Relaxed point defects in SnSO5 (C2/c)

Each is one defect in a periodic cell, named by the atoms that it adds and removes. Nearby atoms may have rearranged, and its site needn't be the most stable one. Unless it was free, the lattice is the bulk crystal's, which may come from another functional.

Sn in place of one O atom (O49S10Sn11, charge +4), loosely relaxed in r2SCAN:
70
Lattice="-6.6677 -4.1437 6.2776 -7.2878 -4.1437 -6.495 3.1788 -8.2873 -6.3319" pbc="T T T"
S -4.823 -11.109 -11.324
O -4.189 -11.86 -10.23
O -3.68 -8.812 -9.076
O -7.321 -12.993 -8.957
O -1.993 -10.485 -8.811
S -6.475 -13.786 -8.077
S -3.007 -9.665 -8.076
O -6.356 -9.009 -8.042
O 0.469 -9.051 -7.944
O -3.98 -10.529 -7.398
O -5.797 -12.945 -7.121
O -2.328 -8.818 -7.091
O -7.227 -6.189 -7.087
Sn -7.273 -8.332 -6.498
Sn -9.335 -14.601 -6.42
Sn -3.791 -12.411 -6.388
Sn -0.386 -8.303 -6.398
O -7.482 -10.479 -5.936
O 1.742 -7.819 -5.757
O -9.078 -12.299 -5.681
O -3.696 -6.288 -5.554
O -5.361 -8.021 -5.498
O -0.187 -10.189 -5.376
O -8.214 -7.644 -4.984
S -8.244 -11.236 -4.936
O -4.661 -11.662 -4.846
O -1.108 -7.532 -4.781
S -4.679 -7.019 -4.7
O 1.648 -5.853 -4.35
O -9.199 -10.365 -4.239
O -5.632 -6.052 -4.124
O -7.411 -11.967 -3.995
O -2.156 -10.274 -3.927
O -3.93 -7.694 -3.606
Sn -8.939 -8.407 -3.382
Sn -5.433 -12.436 -3.261
Sn -12.293 -12.275 -3.312
Sn -1.948 -8.335 -3.237
Sn -5.391 -4.148 -3.201
O -3.355 -4.718 -2.924
O -6.93 -8.932 -2.797
O -8.769 -6.401 -2.454
O -12.074 -10.35 -2.39
O -5.159 -10.494 -2.327
O -1.724 -6.427 -2.304
S -2.611 -5.357 -1.817
S -6.212 -9.647 -1.738
O -9.563 -9.181 -1.735
O -6.178 -4.923 -1.631
O -2.738 -9.057 -1.377
O -1.881 -4.357 -1.074
O -12.359 -8.444 -0.956
O -7.127 -10.44 -0.909
O -5.574 -8.62 -0.855
O -10.617 -6.424 -0.922
O -3.641 -5.977 -0.908
Sn -3.834 -7.813 -0.168
Sn -10.206 -8.559 -0.063
O -5.027 -3.608 0.646
O -8.427 -7.961 0.717
O -6.877 -6.127 0.741
O -11.409 -7.554 1.257
O -4.414 -7.28 1.557
S -7.776 -6.933 1.578
S -4.322 -2.786 1.631
O -8.828 -6.102 2.188
O -7.028 -7.651 2.618
O -3.628 -3.653 2.596
O -6.627 -4.68 3.763
S -5.824 -5.386 4.748

Sn in place of one O atom (O49S10Sn11, charge +6), loosely relaxed in r2SCAN:
70
Lattice="-6.6677 -4.1437 6.2776 -7.2878 -4.1437 -6.495 3.1788 -8.2873 -6.3319" pbc="T T T"
S -4.907 -11.073 -11.262
O -4.255 -11.931 -10.283
Sn -5.88 -8.626 -9.301
O -7.28 -12.949 -9.096
O -3.839 -8.728 -9.097
O -2.119 -10.432 -8.857
S -6.598 -13.735 -8.074
S -3.022 -9.555 -8.118
O 0.552 -9.053 -7.995
O -6.762 -9.381 -7.816
O -4.008 -10.322 -7.316
O -2.296 -8.635 -7.253
O -6.001 -12.82 -7.071
Sn -4.06 -12.281 -6.627
Sn -0.317 -8.183 -6.506
Sn -7.264 -8.334 -6.281
O -5.287 -7.795 -5.85
O 1.714 -7.685 -5.808
O -8.945 -12.161 -5.714
O -10.512 -14.326 -5.559
O -3.572 -6.114 -5.591
O -7.42 -10.282 -5.452
O -4.652 -11.679 -4.904
O -1.049 -7.482 -4.873
O -8.165 -7.441 -4.854
S -4.583 -6.912 -4.88
S -8.378 -11.161 -4.788
O -2.125 -10.276 -4.353
O -9.548 -10.289 -4.28
O -5.596 -6.076 -4.206
O 1.382 -6.044 -4.097
O -3.904 -7.762 -3.88
O -7.698 -11.826 -3.686
Sn -1.933 -8.322 -3.408
Sn -5.448 -12.414 -3.326
Sn -5.457 -4.164 -3.319
Sn -8.613 -8.076 -3.106
O -6.684 -8.618 -2.59
O -5.163 -10.473 -2.445
O -8.655 -6.178 -2.389
O -3.625 -4.993 -2.316
O -2.602 -9.425 -1.974
O -1.952 -6.674 -1.878
O -9.591 -9.017 -1.757
S -6.057 -9.6 -1.683
O -6.257 -4.86 -1.689
S -2.792 -5.612 -1.338
O 0.01 -2.463 -1.237
O -10.679 -6.386 -1.054
O -7.098 -10.354 -0.975
O -12.223 -9.104 -1.018
O -5.27 -8.82 -0.667
O -2.125 -4.683 -0.455
Sn -3.23 -8.657 -0.382
O -3.747 -6.492 -0.261
Sn -10.282 -8.284 -0.096
O -8.192 -7.542 0.349
O -4.941 -3.859 0.504
O -3.284 -2.015 0.636
O -6.351 -6.059 0.949
S -4.263 -2.774 1.365
O -11.098 -7.572 1.491
S -7.478 -6.974 1.488
Sn -4.286 -5.583 1.567
O -6.821 -8.06 2.244
O -8.372 -6.192 2.328
O -3.598 -3.749 2.371
O -4.861 -6.433 3.399
O -6.476 -4.593 3.657
S -5.81 -5.546 4.514

Sn in place of one O atom (O49S10Sn11, charge -2), loosely relaxed in r2SCAN:
70
Lattice="-6.6677 -4.1437 6.2776 -7.2878 -4.1437 -6.495 3.1788 -8.2873 -6.3319" pbc="T T T"
S -4.906 -11.334 -11.155
O -4.213 -12.238 -10.218
O -7.198 -12.956 -9.149
O -3.639 -8.88 -9.072
O -1.973 -10.561 -8.651
S -6.476 -13.722 -8.111
S -2.97 -9.658 -8.046
O -6.55 -9.066 -7.999
O 0.505 -9.037 -7.983
O -7.438 -14.478 -7.299
O -3.985 -10.452 -7.317
O -5.791 -12.736 -7.235
O -2.298 -8.76 -7.097
Sn -3.88 -12.381 -6.462
Sn -7.343 -8.158 -6.505
Sn -0.322 -8.265 -6.424
O -8.227 -12.132 -6.119
O -5.278 -7.708 -5.851
O 1.666 -7.992 -5.662
O -10.568 -14.65 -5.55
O -0.213 -10.205 -5.596
O -3.598 -6.033 -5.454
O -7.175 -10.079 -5.419
O -8.085 -7.205 -5.062
S -7.983 -11.233 -5.004
O -4.639 -11.602 -4.881
O -1.103 -7.475 -4.853
S -4.568 -6.934 -4.831
O -9.274 -10.794 -4.433
O -2.245 -10.069 -4.299
O -5.54 -6.145 -4.038
O -7.309 -11.912 -3.88
O -3.875 -7.859 -3.923
O 1.421 -6.397 -3.884
Sn -5.355 -12.357 -3.255
Sn -8.664 -8.345 -3.334
Sn -1.887 -8.251 -3.263
Sn 1.466 -4.31 -3.206
Sn -5.382 -4.204 -3.228
O -3.329 -4.496 -2.688
O -1.714 -6.272 -2.485
O -12.111 -10.315 -2.414
O -6.459 -8.561 -2.352
O -8.657 -6.284 -2.401
O -5.07 -10.53 -2.258
S -2.723 -5.468 -1.752
O -2.632 -9.14 -1.731
O -9.837 -8.9 -1.706
O -6.133 -4.922 -1.6
S -6.032 -9.658 -1.525
O -3.755 -6.337 -1.216
O -7.186 -10.504 -1.099
O -0.271 -2.154 -1.088
O -12.699 -8.661 -0.757
O -2.058 -4.734 -0.661
O -5.373 -9.161 -0.31
Sn -10.602 -8.21 -0.141
Sn -3.238 -8.528 0.01
O -8.549 -7.684 0.482
O -5.066 -3.603 0.524
O -6.825 -6.058 0.853
O -11.339 -7.491 1.477
S -7.919 -6.863 1.508
Sn -4.094 -6.178 1.522
S -4.398 -2.69 1.488
O -8.901 -5.916 2.068
O -3.767 -3.464 2.529
O -7.352 -7.683 2.56
O -6.534 -4.564 3.598
S -5.909 -5.394 4.668

Sn in place of one O atom (O49S10Sn11, charge +3, atomic moments summing to 0.9 μB), loosely relaxed in r2SCAN:
70
Lattice="-6.6677 -4.1437 6.2776 -7.2878 -4.1437 -6.495 3.1788 -8.2873 -6.3319" pbc="T T T"
S -4.995 -11.171 -11.118
O -4.291 -11.974 -10.071
Sn -5.678 -8.252 -9.611
O -3.701 -8.874 -9.119
O -7.29 -13.048 -9.01
O -1.983 -10.51 -8.824
S -6.453 -13.8 -8.083
S -2.989 -9.673 -8.103
O -6.365 -9.01 -7.991
O 0.502 -9.048 -7.95
O -3.934 -10.522 -7.366
O -5.783 -12.908 -7.159
O -2.301 -8.774 -7.174
O -7.22 -6.195 -7.148
Sn -9.411 -14.673 -6.477
Sn -7.288 -8.274 -6.482
Sn -0.367 -8.304 -6.405
O -7.382 -10.345 -5.836
O -9.004 -12.129 -5.747
O 1.611 -7.921 -5.576
O -3.721 -6.287 -5.578
O -5.368 -8.025 -5.512
O -0.219 -10.207 -5.431
O -8.22 -7.565 -4.969
O -4.668 -11.668 -4.867
S -8.222 -11.136 -4.929
O -1.181 -7.508 -4.842
S -4.694 -7.014 -4.716
O -9.199 -10.278 -4.237
O -5.667 -6.065 -4.146
O -7.424 -11.893 -3.964
O -2.162 -10.238 -3.963
O 1.339 -6.07 -4.012
O -3.942 -7.666 -3.623
Sn -8.91 -8.36 -3.363
Sn -5.439 -12.427 -3.279
Sn -1.935 -8.276 -3.258
Sn -5.434 -4.167 -3.226
O -3.387 -4.691 -2.901
O -6.891 -8.919 -2.799
O -12.085 -10.425 -2.484
O -8.699 -6.399 -2.433
O -5.125 -10.497 -2.345
O -1.7 -6.335 -2.336
S -2.602 -5.3 -1.812
S -6.168 -9.64 -1.744
O -9.52 -9.175 -1.729
O -6.112 -4.944 -1.6
O -2.689 -8.913 -1.506
O -1.878 -4.277 -1.087
O -12.295 -8.526 -1.036
O -7.086 -10.441 -0.924
O -5.517 -8.637 -0.857
O -10.564 -6.427 -0.916
O -3.579 -5.935 -0.856
Sn -3.735 -7.813 -0.202
Sn -10.208 -8.556 -0.07
Sn -6.96 -4.136 -0.064
O -8.421 -7.971 0.721
O -5.029 -3.666 0.703
O -6.875 -6.136 0.753
O -11.43 -7.636 1.249
O -4.427 -7.475 1.524
S -7.786 -6.937 1.58
S -4.334 -2.779 1.637
O -8.845 -6.098 2.168
O -7.054 -7.642 2.638
O -3.611 -3.591 2.631
O -6.604 -4.698 3.711
S -5.791 -5.43 4.675

Sn in place of one O atom (O49S10Sn11, charge +1, atomic moments summing to 0.8 μB), loosely relaxed in r2SCAN:
70
Lattice="-6.6677 -4.1437 6.2776 -7.2878 -4.1437 -6.495 3.1788 -8.2873 -6.3319" pbc="T T T"
S -4.964 -10.903 -11.211
O -7.134 -12.882 -9.007
O -3.755 -8.671 -8.929
O -2.011 -10.289 -8.653
O -6.516 -9.062 -8.184
S -6.536 -13.83 -8.06
O 0.434 -9.006 -7.961
S -3.039 -9.492 -7.947
O -3.987 -10.366 -7.234
O -5.815 -13.124 -7.018
O -2.342 -8.622 -6.984
Sn -7.248 -8.395 -6.558
Sn -3.788 -12.351 -6.393
Sn -0.308 -8.183 -6.381
O -8.752 -11.881 -5.989
O -5.293 -7.76 -5.979
O 1.65 -7.642 -5.787
O -10.613 -14.23 -5.701
O -7.03 -10.24 -5.595
O -0.017 -10.181 -5.456
O -3.583 -6.136 -5.489
S -8.045 -11.121 -4.966
O -8.013 -7.631 -4.861
S -4.533 -7.098 -4.902
O -4.549 -11.619 -4.791
O -1.043 -7.514 -4.741
Sn -7.608 -5.549 -4.455
O 1.225 -5.808 -4.283
O -9.038 -10.309 -4.221
O -3.806 -8.114 -4.147
O -7.369 -12.016 -4.03
O -1.939 -10.3 -3.985
O -5.451 -6.379 -3.992
Sn -8.955 -8.481 -3.3
Sn -5.393 -12.402 -3.24
Sn -1.885 -8.289 -3.218
Sn -5.253 -3.901 -3.198
O -6.959 -8.782 -2.69
O -8.74 -6.402 -2.549
O -12.252 -10.455 -2.448
O -5.253 -10.44 -2.397
O -1.819 -6.258 -2.433
O -3.341 -4.397 -2.429
O -6.387 -4.744 -1.772
S -6.217 -9.582 -1.692
O -9.748 -9.158 -1.702
O -2.713 -8.961 -1.645
S -2.715 -5.444 -1.607
O -10.714 -6.46 -1.19
O -3.764 -6.271 -0.987
O -7.194 -10.389 -0.937
O -5.517 -8.654 -0.807
O -12.474 -8.857 -0.662
O -0.22 -2.215 -0.735
O -1.956 -4.766 -0.53
Sn -10.419 -8.333 -0.106
Sn -3.541 -8.208 -0.068
O -8.424 -7.698 0.457
O -4.943 -3.505 0.462
O -6.744 -6.011 0.783
O -11.091 -7.4 1.411
O -4.234 -7.362 1.529
S -7.752 -6.851 1.458
S -4.198 -2.785 1.503
O -8.745 -6.012 2.157
O -3.51 -3.788 2.341
O -7.087 -7.701 2.451
Sn -5.098 -8.195 3.044
O -6.623 -4.589 3.911
S -5.91 -5.491 4.811

Sn in place of one O atom (O49S10Sn11, charge +5, atomic moments summing to 0.8 μB), loosely relaxed in r2SCAN:
70
Lattice="-6.6677 -4.1437 6.2776 -7.2878 -4.1437 -6.495 3.1788 -8.2873 -6.3319" pbc="T T T"
S -4.906 -11.028 -11.254
O -4.257 -11.88 -10.27
Sn -5.865 -8.565 -9.323
O -7.233 -12.99 -9.123
O -3.825 -8.738 -9.088
O -2.103 -10.436 -8.845
S -6.575 -13.782 -8.086
S -3.022 -9.572 -8.106
O 0.56 -9.061 -7.984
O -6.727 -9.333 -7.838
O -4 -10.356 -7.318
O -2.299 -8.653 -7.233
O -5.967 -12.87 -7.087
Sn -4.033 -12.327 -6.598
Sn -0.311 -8.215 -6.5
Sn -7.278 -8.323 -6.298
O -5.289 -7.794 -5.838
O 1.729 -7.643 -5.807
O -8.927 -12.064 -5.731
O -3.58 -6.109 -5.567
O -10.514 -14.266 -5.543
O -7.27 -10.297 -5.484
O -4.639 -11.678 -4.894
O -1.029 -7.494 -4.878
S -4.583 -6.925 -4.863
S -8.249 -11.139 -4.8
O -8.155 -7.469 -4.836
O -2.103 -10.285 -4.308
O -9.321 -10.226 -4.213
O -5.587 -6.096 -4.171
O 1.37 -6.001 -4.101
O -3.887 -7.784 -3.881
O -7.571 -11.895 -3.752
Sn -1.897 -8.317 -3.395
Sn -5.417 -12.427 -3.311
Sn -5.444 -4.165 -3.309
Sn -8.671 -8.182 -3.136
O -12.218 -10.576 -2.859
O -6.719 -8.645 -2.578
O -5.158 -10.471 -2.43
O -8.655 -6.271 -2.376
O -3.539 -4.908 -2.431
O -1.821 -6.568 -2.079
O -2.569 -9.371 -1.931
O -9.673 -9.054 -1.758
S -6.069 -9.611 -1.673
O -6.239 -4.867 -1.693
S -2.727 -5.599 -1.468
O -10.695 -6.39 -1.062
O -0.123 -2.396 -1.076
O -7.104 -10.382 -0.973
O -12.335 -9.055 -0.897
O -5.294 -8.82 -0.658
O -3.689 -6.494 -0.525
O -2.083 -4.705 -0.523
Sn -3.252 -8.597 -0.366
Sn -10.37 -8.3 -0.116
O -8.312 -7.621 0.386
O -4.969 -3.856 0.518
O -3.303 -2.033 0.632
O -6.549 -6.013 0.868
S -4.268 -2.801 1.381
O -11.18 -7.556 1.458
S -7.587 -6.964 1.468
Sn -4.297 -5.67 1.547
O -6.832 -7.981 2.23
O -8.49 -6.204 2.325
O -3.586 -3.766 2.361
O -6.523 -4.62 3.721
S -5.878 -5.559 4.622

Sn in place of one O atom (O49S10Sn11, charge -1, atomic moments summing to 0.9 μB), loosely relaxed in r2SCAN:
70
Lattice="-6.6677 -4.1437 6.2776 -7.2878 -4.1437 -6.495 3.1788 -8.2873 -6.3319" pbc="T T T"
S -4.894 -11.349 -11.205
O -4.19 -12.26 -10.286
O -7.194 -12.933 -9.098
O -3.656 -8.832 -9.052
O -2.001 -10.542 -8.696
S -6.493 -13.716 -8.07
S -2.988 -9.652 -8.054
O -6.562 -9.099 -8.027
O 0.476 -9.051 -8.003
O -7.456 -14.527 -7.312
O -4.005 -10.466 -7.345
O -5.812 -12.781 -7.152
O -2.304 -8.796 -7.072
Sn -3.863 -12.377 -6.455
Sn -7.312 -8.211 -6.497
Sn -0.325 -8.294 -6.424
O -8.298 -11.975 -6.107
O -5.292 -7.705 -5.87
O 1.675 -8.001 -5.716
O -10.576 -14.648 -5.609
O -0.162 -10.231 -5.576
O -3.592 -6.051 -5.5
O -7.018 -10.052 -5.406
S -7.951 -11.113 -4.993
O -8.1 -7.382 -4.966
O -4.586 -11.611 -4.851
S -4.567 -6.939 -4.853
O -1.093 -7.509 -4.843
O -9.182 -10.469 -4.432
O -2.166 -10.131 -4.226
O -5.524 -6.142 -4.056
O -3.873 -7.87 -3.954
O -7.35 -11.872 -3.883
O 1.431 -6.424 -3.921
Sn -5.376 -12.365 -3.262
Sn -8.738 -8.233 -3.271
Sn -1.893 -8.25 -3.251
Sn 1.438 -4.345 -3.241
Sn -5.374 -4.192 -3.237
O -3.339 -4.488 -2.648
O -6.689 -8.643 -2.466
O -1.727 -6.269 -2.484
O -12.15 -10.37 -2.389
O -8.657 -6.269 -2.381
O -5.143 -10.486 -2.323
O -2.627 -9.128 -1.717
O -9.782 -8.989 -1.742
S -2.711 -5.457 -1.727
S -6.114 -9.648 -1.576
O -6.145 -4.915 -1.614
O -3.732 -6.321 -1.152
O -7.194 -10.513 -1.04
O -0.244 -2.148 -0.924
O -12.613 -8.668 -0.747
O -2.021 -4.717 -0.654
O -5.422 -8.997 -0.463
Sn -10.552 -8.246 -0.157
Sn -3.248 -8.513 0.005
O -8.534 -7.676 0.439
O -5.028 -3.623 0.537
O -6.809 -6.067 0.859
O -11.296 -7.518 1.459
S -7.927 -6.86 1.494
Sn -4.164 -6.196 1.541
S -4.342 -2.726 1.498
O -8.917 -5.906 2.022
O -3.679 -3.541 2.509
O -7.396 -7.687 2.557
O -6.572 -4.599 3.685
S -5.903 -5.418 4.726

Sn in place of one S atom (O50S9Sn11, charge -4), loosely relaxed in r2SCAN:
70
Lattice="-6.6677 -4.1437 6.2776 -7.2878 -4.1437 -6.495 3.1788 -8.2873 -6.3319" pbc="T T T"
Sn -4.895 -11.113 -11.33
O -4.207 -12.274 -9.94
O -7.196 -12.972 -9.077
O -3.784 -8.797 -8.984
O -2.099 -10.501 -8.692
S -6.466 -13.714 -8.028
S -3.055 -9.614 -8.02
O -6.49 -8.848 -8.014
O -7.44 -14.457 -7.202
O -5.803 -12.715 -7.152
O -4 -10.434 -7.228
O -2.354 -8.709 -7.096
Sn -0.292 -8.358 -6.487
Sn -7.358 -8.09 -6.501
Sn -3.818 -12.411 -6.446
O -8.538 -11.76 -6.401
O 1.637 -8.139 -6.172
O -5.278 -7.59 -5.94
O -0.322 -10.356 -5.764
O -10.051 -14.1 -5.495
O -7.084 -10.045 -5.55
O -3.537 -6.03 -5.411
S -8.068 -11.08 -5.162
O -8.153 -7.218 -5.039
O -4.625 -11.619 -4.895
O -1.063 -7.605 -4.87
S -4.531 -6.952 -4.855
O -4.621 -3.47 -4.772
O -9.223 -10.552 -4.483
O -7.376 -12.065 -4.317
O -2.131 -10.193 -4.172
O -3.851 -7.989 -4.074
O -5.468 -6.232 -3.974
O 1.059 -5.929 -3.892
Sn -5.496 -12.356 -3.351
Sn -8.575 -8.395 -3.265
Sn -1.868 -8.29 -3.272
Sn -5.494 -4.232 -3.213
O -12.297 -10.366 -2.623
O -5.309 -10.41 -2.579
O -3.445 -4.585 -2.554
O -1.771 -6.28 -2.519
O -8.645 -6.292 -2.275
O -6.524 -13.189 -1.981
O -6.332 -8.334 -1.94
O -9.895 -8.953 -1.729
O -2.766 -8.982 -1.737
S -2.72 -5.513 -1.681
S -5.987 -9.648 -1.489
O -5.964 -4.96 -1.477
O -0.401 -2.144 -1.154
O -7.149 -10.452 -1.04
O -3.654 -6.42 -1.003
O -12.672 -8.8 -0.822
O -1.993 -4.729 -0.683
O -5.068 -9.509 -0.34
Sn -10.581 -8.236 -0.15
Sn -3.275 -8.317 0.043
O -8.525 -7.84 0.569
O -6.893 -6.093 0.726
O -5.072 -3.839 0.782
O -4.376 -7.457 1.436
S -7.872 -6.899 1.472
S -4.324 -2.823 1.539
O -8.882 -6.01 2.066
O -7.183 -7.629 2.535
O -3.517 -3.453 2.548
Sn -5.167 -8.279 3.025
O -6.651 -4.484 3.633
S -6.015 -5.42 4.586

Sn in place of one S atom (O50S9Sn11, charge -2), loosely relaxed in r2SCAN:
70
Lattice="-6.6677 -4.1437 6.2776 -7.2878 -4.1437 -6.495 3.1788 -8.2873 -6.3319" pbc="T T T"
Sn -4.898 -11.151 -11.276
O -4.183 -12.279 -9.903
O -7.139 -13.026 -9.095
O -3.772 -8.829 -8.949
O -2.072 -10.52 -8.709
O 0.22 -9.172 -8.203
S -6.441 -13.788 -8.056
S -3.036 -9.665 -8.004
O -6.49 -8.927 -8.036
O -3.979 -10.508 -7.231
O -5.766 -12.86 -7.143
O -2.323 -8.795 -7.053
Sn -0.268 -8.385 -6.482
Sn -7.303 -8.203 -6.484
O 1.645 -8.024 -6.226
O -8.716 -11.628 -6.059
O -5.3 -7.733 -5.866
O -10.182 -14.112 -5.642
O -3.588 -6.096 -5.558
O -6.996 -10.07 -5.494
S -8.035 -10.964 -4.953
O -4.598 -11.715 -4.86
O -1.045 -7.62 -4.868
O -8.108 -7.478 -4.887
S -4.552 -6.969 -4.865
O -4.622 -3.486 -4.818
O -9.022 -10.182 -4.171
O -7.411 -11.949 -4.076
O -2.077 -10.23 -4.085
O -3.824 -7.904 -4.006
O -5.489 -6.19 -4.049
O 1.025 -5.865 -4.043
Sn -5.448 -12.454 -3.3
Sn -8.836 -8.266 -3.282
Sn -1.84 -8.251 -3.255
Sn -5.446 -4.212 -3.209
O -6.871 -8.717 -2.609
O -3.377 -4.6 -2.595
O -12.222 -10.461 -2.51
O -5.265 -10.487 -2.521
O -1.676 -6.271 -2.432
O -8.605 -6.379 -2.338
S -6.19 -9.671 -1.704
O -9.677 -9.026 -1.718
O -2.659 -8.938 -1.686
S -2.668 -5.488 -1.666
O -5.919 -4.98 -1.48
O -7.204 -10.526 -1.072
O -3.625 -6.371 -0.991
O -10.592 -6.309 -0.964
O -12.475 -8.729 -0.872
O -0.216 -2.129 -0.844
O -5.435 -8.908 -0.717
O -1.978 -4.662 -0.657
Sn -10.484 -8.289 -0.134
Sn -6.944 -4.176 -0.092
Sn -3.409 -8.288 0.006
O -8.487 -7.924 0.601
O -6.875 -6.158 0.707
O -3.363 -2.068 0.737
O -4.998 -3.817 0.783
O -4.289 -7.392 1.517
S -7.858 -6.93 1.484
S -4.286 -2.829 1.59
O -8.902 -6.035 2.008
O -7.18 -7.591 2.596
O -3.526 -3.547 2.629
Sn -5.153 -8.298 3.03
O -6.629 -4.64 3.706
S -5.902 -5.467 4.683

Sn in place of one S atom (O50S9Sn11, charge -1, atomic moments summing to 0.8 μB), loosely relaxed in r2SCAN:
70
Lattice="-6.6677 -4.1437 6.2776 -7.2878 -4.1437 -6.495 3.1788 -8.2873 -6.3319" pbc="T T T"
Sn -4.89 -11.396 -11.28
O -4.165 -12.322 -9.803
O -7.144 -13.014 -9.059
O -3.76 -8.805 -8.942
O -2.081 -10.508 -8.701
O 0.176 -9.157 -8.221
O -6.469 -8.934 -8.093
S -6.441 -13.79 -8.03
S -3.049 -9.662 -7.993
O -4.001 -10.507 -7.241
O -5.758 -12.865 -7.123
O -2.353 -8.791 -7.022
Sn -0.316 -8.393 -6.5
Sn -7.28 -8.229 -6.499
O 1.628 -8.073 -6.3
O -8.776 -11.665 -6.054
O -5.291 -7.749 -5.853
O -7.024 -10.114 -5.561
O -3.584 -6.097 -5.558
O -10.405 -14.018 -5.471
S -8.063 -10.984 -4.973
O -4.598 -11.711 -4.854
O -8.095 -7.494 -4.906
S -4.538 -6.977 -4.859
O -4.748 -3.475 -4.862
O -0.915 -7.633 -4.798
O -9.023 -10.183 -4.183
O 1.256 -5.747 -4.226
O -7.423 -11.964 -4.104
O -2.079 -10.228 -4.067
O -3.792 -7.911 -4.01
O -5.465 -6.2 -4.028
Sn -5.468 -12.453 -3.313
Sn -8.838 -8.266 -3.294
Sn -1.841 -8.289 -3.234
Sn -5.395 -4.22 -3.173
O -3.317 -4.586 -2.662
O -6.882 -8.717 -2.61
O -5.275 -10.487 -2.511
O -12.189 -10.402 -2.494
O -1.651 -6.296 -2.458
O -8.617 -6.382 -2.328
S -6.202 -9.667 -1.704
O -9.685 -9.017 -1.723
S -2.633 -5.479 -1.714
O -2.672 -8.966 -1.635
O -5.876 -4.965 -1.45
O -7.207 -10.517 -1.051
O -3.628 -6.34 -1.059
O -10.595 -6.304 -0.931
O -0.201 -2.153 -0.853
O -12.512 -8.701 -0.846
O -5.449 -8.89 -0.72
O -1.945 -4.667 -0.701
Sn -10.484 -8.295 -0.128
Sn -6.945 -4.179 -0.079
Sn -3.494 -8.203 -0.031
O -8.506 -7.954 0.63
O -6.894 -6.179 0.684
O -3.377 -2.062 0.734
O -5.008 -3.814 0.801
O -4.293 -7.29 1.503
S -7.85 -6.953 1.488
S -4.288 -2.829 1.597
O -8.884 -6.069 2.044
O -7.132 -7.627 2.573
O -3.52 -3.538 2.631
Sn -5.07 -8.18 3.059
O -6.65 -4.634 3.718
S -5.915 -5.443 4.696
